Relaxed structures from a DFT study of the (-112) twin boundary in monoclinic ZrO2

They can include metastable forms and reference structures, such as a clean host or a free molecule. Learned potentials proposed many of the starting structures, and made any amorphous part.

One form of the boundary (112 O and 56 Zr atoms), relaxed in r2SCAN:
168
Lattice="7.3387 0 0 0.7136 8.5313 0 -0.0523 -0.9352 32.5637" pbc="T T T"
Zr 5.098 7.021 0.239
O 1.052 0.507 0.577
O 5.128 4.8 0.588
Zr 1.175 6.964 0.71
O 3.2 6.468 0.784
O 6.938 2.54 1.107
O 4.077 0.305 1.187
O 1.21 4.951 1.441
Zr 3.225 4.446 1.534
O 2.637 2.378 1.7
O 6.62 6.63 1.7
Zr 6.689 4.391 2.067
Zr 0.695 1.419 2.523
O 4.76 3.374 2.812
O 1.437 7.657 2.866
Zr 4.168 1.286 2.952
O 6.203 0.833 3.28
O 3.327 5.44 3.323
O 0.443 3.228 3.461
O 4.921 7.842 3.816
O 2.251 0.928 3.899
Zr 6.937 7.316 3.945
O 6.359 5.299 3.98
Zr 2.983 7.23 4.261
Zr 4.394 4.225 4.733
O 4.366 1.961 5.024
O 1.169 6.281 5.139
O 2.535 3.66 5.404
Zr 0.492 4.247 5.377
O 4.202 6.063 5.694
Zr 2.489 1.628 5.995
O 0.506 2.07 5.961
O 5.908 3.711 5.987
O 6.953 8.111 5.953
O 2.709 8.122 6.202
Zr 5.934 1.597 6.329
Zr 4.49 7.251 7.238
O 4.113 0.831 7.346
O 0.796 4.95 7.323
Zr 0.992 6.899 7.339
O 2.204 2.292 7.954
O 6.206 6.537 7.999
O 6.044 2.243 8.292
O 2.991 6.591 8.344
O 0.354 0.147 8.879
Zr 4.004 2.44 8.938
O 4.474 4.439 9.051
Zr 0.571 2.172 9.196
Zr 6.249 5.451 9.774
O 0.916 5.992 9.957
O 2.337 3.4 10.14
Zr 2.91 5.441 10.144
O 6.27 7.495 10.362
O 3.797 1.286 10.511
O 6.799 3.545 10.504
O 2.87 7.411 11.006
Zr 0.848 7.973 10.951
O 0.801 1.47 11.165
O 4.763 5.763 11.223
Zr 4.743 8.013 11.579
Zr 2.651 2.536 12.028
O 5.989 0.579 12.318
O 2.591 4.759 12.348
Zr 6.571 2.609 12.389
O 4.566 3.12 12.432
O 0.7 6.954 12.776
O 3.028 0.748 12.983
O 6.518 4.588 13.208
Zr 4.497 5.099 13.311
O 1.106 2.93 13.416
O 5.105 7.162 13.491
Zr 1.063 5.198 13.772
Zr 6.304 -0.338 14.221
O 6.244 1.901 14.591
O 2.967 6.186 14.57
O 0.849 0.239 14.748
Zr 2.85 -0.283 14.751
O 4.323 4.068 15.061
O 7.371 6.392 15.217
O 2.808 1.707 15.578
Zr 0.796 2.226 15.579
O 4.764 0.069 15.699
O 1.394 4.288 15.722
Zr 4.719 2.297 16.049
Zr 3.281 5.299 16.515
O 6.606 3.308 16.842
O 3.236 7.527 16.865
Zr 7.204 5.37 16.985
O 5.192 5.889 16.985
O 0.629 1.204 17.346
O 3.677 3.528 17.503
O 7.151 7.357 17.816
Zr 5.15 7.88 17.813
O 5.033 1.41 17.993
O 1.756 5.695 17.973
Zr 1.696 7.934 18.343
Zr 6.936 2.398 18.792
O 2.895 0.434 19.072
O 6.894 4.666 19.147
Zr 3.503 2.497 19.252
O 1.482 3.008 19.356
O 4.972 6.848 19.58
O 7.3 0.642 19.787
O 3.434 4.477 20.132
O 5.408 2.837 20.216
Zr 1.429 4.987 20.174
O 2.011 7.017 20.246
Zr 5.349 5.06 20.535
Zr 3.257 -0.417 20.985
O 3.237 1.833 21.341
O 7.199 6.126 21.399
Zr 7.151 -0.377 21.613
O 5.129 0.185 21.558
O 1.201 4.051 22.06
O 4.203 6.31 22.053
O 1.73 0.101 22.202
Zr 5.09 2.155 22.42
O 5.663 4.196 22.424
O 7.084 1.604 22.607
Zr 1.751 2.145 22.79
Zr 7.429 5.424 23.368
O 3.526 3.157 23.512
Zr 3.996 5.156 23.626
O 7.646 7.449 23.684
O 5.009 1.005 24.22
O 1.955 5.353 24.272
O 1.794 1.059 24.565
O 5.795 5.304 24.61
Zr 7.008 0.697 25.224
O 7.203 2.646 25.24
O 3.887 6.765 25.217
Zr 3.509 0.345 25.326
Zr 2.065 5.999 26.234
O 5.291 -0.526 26.362
O 1.046 -0.515 26.611
O 2.092 3.885 26.576
O 7.494 5.527 26.603
Zr 5.511 5.968 26.569
O 3.798 1.533 26.87
Zr 7.508 3.349 27.187
O 5.465 3.936 27.159
O 6.831 1.315 27.425
O 3.634 5.635 27.539
Zr 3.606 3.372 27.831
Zr 5.017 0.366 28.303
Zr 1.062 0.28 28.619
O 1.641 2.297 28.583
O 3.079 -0.246 28.747
O 5.749 6.669 28.664
O 7.557 4.368 29.102
O 4.673 2.156 29.241
O 1.797 6.763 29.283
Zr 3.832 6.31 29.612
O 6.563 -0.06 29.697
O 3.24 4.222 29.751
Zr 7.305 6.177 30.041
Zr 1.311 3.205 30.497
O 1.38 0.966 30.864
O 5.363 5.218 30.863
Zr 4.775 3.15 31.03
O 6.79 2.645 31.123
O 3.923 7.291 31.376
O 1.062 5.056 31.457
O 4.8 1.128 31.779
Zr 6.825 0.632 31.854
O 2.872 2.796 31.976
O 6.948 7.089 31.987
Zr 2.902 0.575 32.325

One form of the boundary (104 O and 52 Zr atoms), relaxed in r2SCAN:
156
Lattice="7.3387 0 0 0.7136 8.5313 0 3.6484 3.2096 29.9791" pbc="T T T"
Zr 4.754 2.762 0.232
O 4.8 0.545 0.581
O 1.417 4.763 0.559
O 2.827 2.168 0.654
Zr 0.82 2.697 0.701
O 7.431 6.887 1.065
O 4.321 4.514 1.227
Zr 2.88 0.185 1.515
O 0.882 0.719 1.553
O 6.267 2.369 1.701
O 2.996 6.659 1.716
Zr 7.052 8.669 2.076
Zr 1.086 5.696 2.518
O 5.143 7.642 2.766
O 1.131 3.395 2.857
Zr 4.535 5.565 2.948
O 6.544 5.054 3.03
O 3.068 1.232 3.266
O 8.048 7.429 3.569
Zr 6.612 3.08 3.905
O 4.6 3.618 3.901
O 2.616 5.234 3.923
O 6.028 1.063 3.982
Zr 2.65 2.986 4.252
Zr 4.79 8.492 4.681
O 4.81 6.28 5.003
O 0.824 1.998 5.202
O 2.898 7.925 5.276
Zr 8.229 8.547 5.402
O 3.806 1.761 5.69
O 6.91 4.118 5.72
Zr 2.975 5.911 6.039
O 6.293 8.008 5.969
O 2.386 3.917 6.139
Zr 6.319 5.925 6.445
O 8.327 6.55 6.436
O 4.568 4.921 7.14
Zr 4.099 2.916 7.229
Zr 7.987 3.052 7.329
O 8.425 9.013 7.59
O 6.02 2.539 7.816
O 3.04 6.89 7.884
O 2.435 2.614 8.26
O 6.346 6.815 8.315
O 7.97 4.709 8.471
Zr 8.418 7.351 8.662
O 4.169 0.985 8.854
Zr 4.566 7.465 8.987
Zr 5.941 1.799 9.759
O 7.885 2.312 9.958
O 2.733 8.334 9.969
Zr 2.541 1.812 10.145
O 5.873 3.89 10.138
O 7.039 8.398 10.286
O 4.196 6.225 10.463
Zr 7.815 4.422 10.682
O 2.518 3.848 10.761
O 8.503 6.4 10.827
O 4.39 2.149 11.145
Zr 4.382 4.391 11.425
Zr 2.965 7.383 11.863
O 6.359 5.483 12.117
Zr 6.912 7.49 12.16
O 2.941 9.647 12.246
O 4.898 8.034 12.277
O 7.709 3.373 12.58
O 3.333 5.616 12.829
O 6.885 9.504 12.975
Zr 4.149 1.456 13.202
O 8.749 7.788 13.21
O 4.751 3.549 13.344
Zr 8.019 1.612 13.589
Zr 6.658 4.593 14.042
O 6.576 6.778 14.411
O 2.635 2.549 14.464
Zr 3.23 4.61 14.622
O 8.541 5.108 14.629
O 6.952 2.771 15.023
O 4.749 8.97 14.956
O 3.16 6.633 15.35
Zr 8.47 7.13 15.357
O 9.066 9.192 15.515
O 5.125 4.963 15.568
Zr 5.043 7.148 15.937
Zr 3.682 10.129 16.39
O 6.949 8.192 16.635
O 2.952 3.953 16.769
Zr 7.552 10.285 16.777
O 4.816 2.237 17.004
O 8.367 6.125 17.15
O 3.991 8.368 17.399
O 8.759 2.094 17.733
O 6.803 3.707 17.702
Zr 4.788 4.251 17.819
O 5.342 6.258 17.862
Zr 8.736 4.358 18.116
Zr 7.318 7.35 18.554
O 7.311 9.592 18.834
O 3.198 5.341 19.152
O 9.183 7.893 19.218
Zr 3.885 7.319 19.297
O 7.505 5.516 19.516
O 4.661 3.343 19.693
O 5.827 7.851 19.841
Zr 9.159 9.929 19.834
O 8.968 3.407 20.01
O 3.815 9.429 20.021
Zr 5.76 9.941 20.22
Zr 7.135 4.276 20.992
O 7.532 10.756 21.125
Zr 3.282 4.389 21.317
O 3.73 7.032 21.508
O 5.355 4.926 21.664
O 9.266 9.126 21.72
O 8.661 4.851 22.095
O 5.68 9.202 22.163
O 3.275 2.728 22.389
Zr 3.713 8.689 22.65
O 7.133 6.82 22.839
Zr 7.601 8.824 22.75
O 3.374 5.191 23.543
Zr 5.381 5.816 23.534
O 9.315 7.824 23.84
Zr 8.725 5.83 23.94
O 5.408 3.733 24.01
O 4.79 7.623 24.259
O 7.895 9.98 24.29
Zr 3.471 3.194 24.577
O 8.802 3.816 24.703
O 10.877 9.743 24.777
O 6.891 5.461 24.976
Zr 6.911 3.249 25.298
Zr 9.05 8.755 25.727
O 5.672 10.678 25.997
O 9.085 6.507 26.056
O 7.1 8.123 26.078
Zr 5.089 8.661 26.075
O 3.652 4.312 26.41
O 8.632 10.509 26.713
O 5.156 6.687 26.949
Zr 7.166 6.176 27.031
O 10.57 8.346 27.122
O 6.557 4.098 27.213
Zr 10.615 6.045 27.461
Zr 4.648 3.072 27.903
O 8.704 5.082 28.264
O 5.434 9.372 28.278
O 10.819 11.022 28.427
Zr 8.821 11.556 28.464
O 7.38 7.226 28.752
O 4.269 4.854 28.914
Zr 10.881 9.044 29.278
O 8.874 9.573 29.325
O 10.284 6.978 29.42
O 6.901 11.195 29.398
Zr 6.947 8.979 29.747

One form of the boundary (104 O and 52 Zr atoms), relaxed in r2SCAN:
156
Lattice="7.3387 0 0 0.7136 8.5313 0 -3.6506 -1.9605 30.4077" pbc="T T T"
O 6.176 3.099 0.078
Zr 5.417 7.294 0.445
O 3.4 7.788 0.382
O 0.748 0.927 0.539
O 4.82 5.231 0.569
Zr 1.493 7.218 0.907
Zr 2.916 4.2 1.356
O 2.953 1.928 1.734
O 6.95 6.211 1.712
Zr 6.334 4.15 1.837
O 1.031 3.599 1.887
O 5.57 8.28 2.242
O 2.524 5.961 2.347
Zr 1.08 1.663 2.736
O 6.426 2.13 2.69
O 4.43 3.758 2.764
O 1.26 8.163 2.812
Zr 4.529 1.591 3.115
Zr 6.57 6.992 3.694
O 6.642 4.704 3.86
O 2.67 0.513 4.01
O 4.641 6.336 4.006
Zr 2.738 7.013 4.059
O 5.666 0.326 4.665
O 1.34 2.639 4.661
O 0.938 6.514 4.707
O 4.225 2.457 5.04
Zr 4.801 4.579 5.176
Zr 0.691 4.574 5.411
O 2.779 5.063 5.434
O 6.253 6.06 5.849
Zr 2.458 1.286 5.878
Zr 5.858 1.477 6.228
O 6.367 3.431 6.176
O 3.006 7.746 6.367
O 0.621 1.306 6.883
O 4.029 1.407 7.249
O 4.494 5.134 7.292
O 0.936 5.353 7.401
Zr 2.823 6.172 7.651
O 5.99 -0.135 7.821
Zr 6.29 6.214 7.789
Zr 0.487 0.694 8.821
O 4.608 7.165 8.921
Zr 4.383 0.667 9.151
O 0.543 2.809 9.238
O 2.398 1.119 9.33
O 1.573 7.261 9.253
O 6.139 5.095 9.509
O 4.403 2.726 9.739
O 2.957 5.21 9.89
O 6.248 1.04 10.14
Zr 2.382 3.187 10.085
Zr 6.27 3.281 10.442
Zr 4.862 6.234 10.834
Zr 1.458 6.352 11.137
O 4.123 -0.058 11.275
O 0.911 4.32 11.329
O -0.559 6.858 11.382
O 2.349 2.256 11.832
O 5.12 4.438 11.826
O 0.722 -0.153 11.917
Zr -1.307 0.301 12.232
O 3.273 6.635 12.232
O -0.723 2.408 12.385
Zr 2.561 0.358 12.674
Zr 1.175 3.423 13.226
O 4.492 1.383 13.494
Zr 5.075 3.461 13.638
O 1.142 5.636 13.598
O 3.058 3.941 13.813
O -1.384 -0.664 14.018
O 1.426 1.513 14.085
O 5.055 5.487 14.361
Zr 3.025 5.966 14.504
O 2.897 -0.513 14.573
O -0.387 3.807 14.634
Zr -0.412 6.045 14.976
Zr 4.814 0.526 15.432
O 4.789 2.763 15.774
O 1.505 7.084 15.835
Zr 1.377 0.604 15.903
O -0.654 1.083 16.047
O 2.976 5.057 16.323
O 5.786 7.235 16.39
O 1.343 2.63 16.594
O 3.26 0.935 16.81
Zr -0.673 3.11 16.769
O -0.09 5.188 16.914
Zr 3.226 3.147 17.181
Zr 1.84 6.213 17.734
O 5.125 4.162 18.022
O 1.128 -0.064 18.175
Zr 5.709 6.269 18.175
O 3.679 6.724 18.49
O -0.718 2.132 18.582
O 2.053 4.314 18.576
O 4.961 -0.287 19.026
O 3.491 2.251 19.079
O 0.279 6.629 19.133
Zr 2.943 0.219 19.271
Zr -0.46 0.337 19.574
Zr -1.868 3.29 19.966
Zr 2.019 3.383 20.322
O -1.846 5.53 20.267
O 1.445 1.36 20.518
O -0.002 3.845 20.669
O -1.737 1.476 20.898
O 2.003 5.452 21.078
O 2.829 -0.69 21.154
O 3.859 3.762 21.17
Zr 0.019 5.904 21.256
O -0.206 -0.594 21.487
Zr 3.915 5.877 21.586
Zr -1.888 0.356 22.619
O -1.589 6.706 22.587
Zr 1.579 0.399 22.757
O 3.466 1.218 23.006
O -0.092 1.437 23.115
O 0.372 5.164 23.159
O 3.78 5.264 23.524
O 1.396 -1.175 24.041
O -1.966 3.139 24.232
Zr -1.457 5.094 24.179
Zr 1.943 5.284 24.529
O -1.851 0.51 24.559
O 1.623 1.507 24.974
Zr 3.711 1.996 24.997
Zr -0.399 1.992 25.232
O 0.177 4.114 25.368
O 3.464 0.056 25.701
O 3.061 3.932 25.747
O -1.264 6.245 25.743
Zr 1.663 -0.442 26.349
O -0.239 0.235 26.401
O 1.731 6.058 26.398
O -2.241 1.866 26.548
Zr -2.168 -0.421 26.714
Zr -0.127 4.979 27.293
O 3.141 -1.593 27.595
O -0.028 2.812 27.644
O -2.024 4.441 27.718
Zr 3.322 4.907 27.672
O 1.878 0.609 28.06
O -1.168 -1.709 28.165
O 3.37 2.972 28.521
Zr -1.932 2.421 28.571
O -2.548 0.36 28.695
O 1.449 4.643 28.674
Zr 1.486 2.371 29.051
Zr 2.908 -0.648 29.501
O -0.418 1.339 29.838
O 3.654 5.644 29.868
O 1.002 -1.217 30.026
Zr -1.015 -0.723 29.963
O -1.774 3.472 30.33
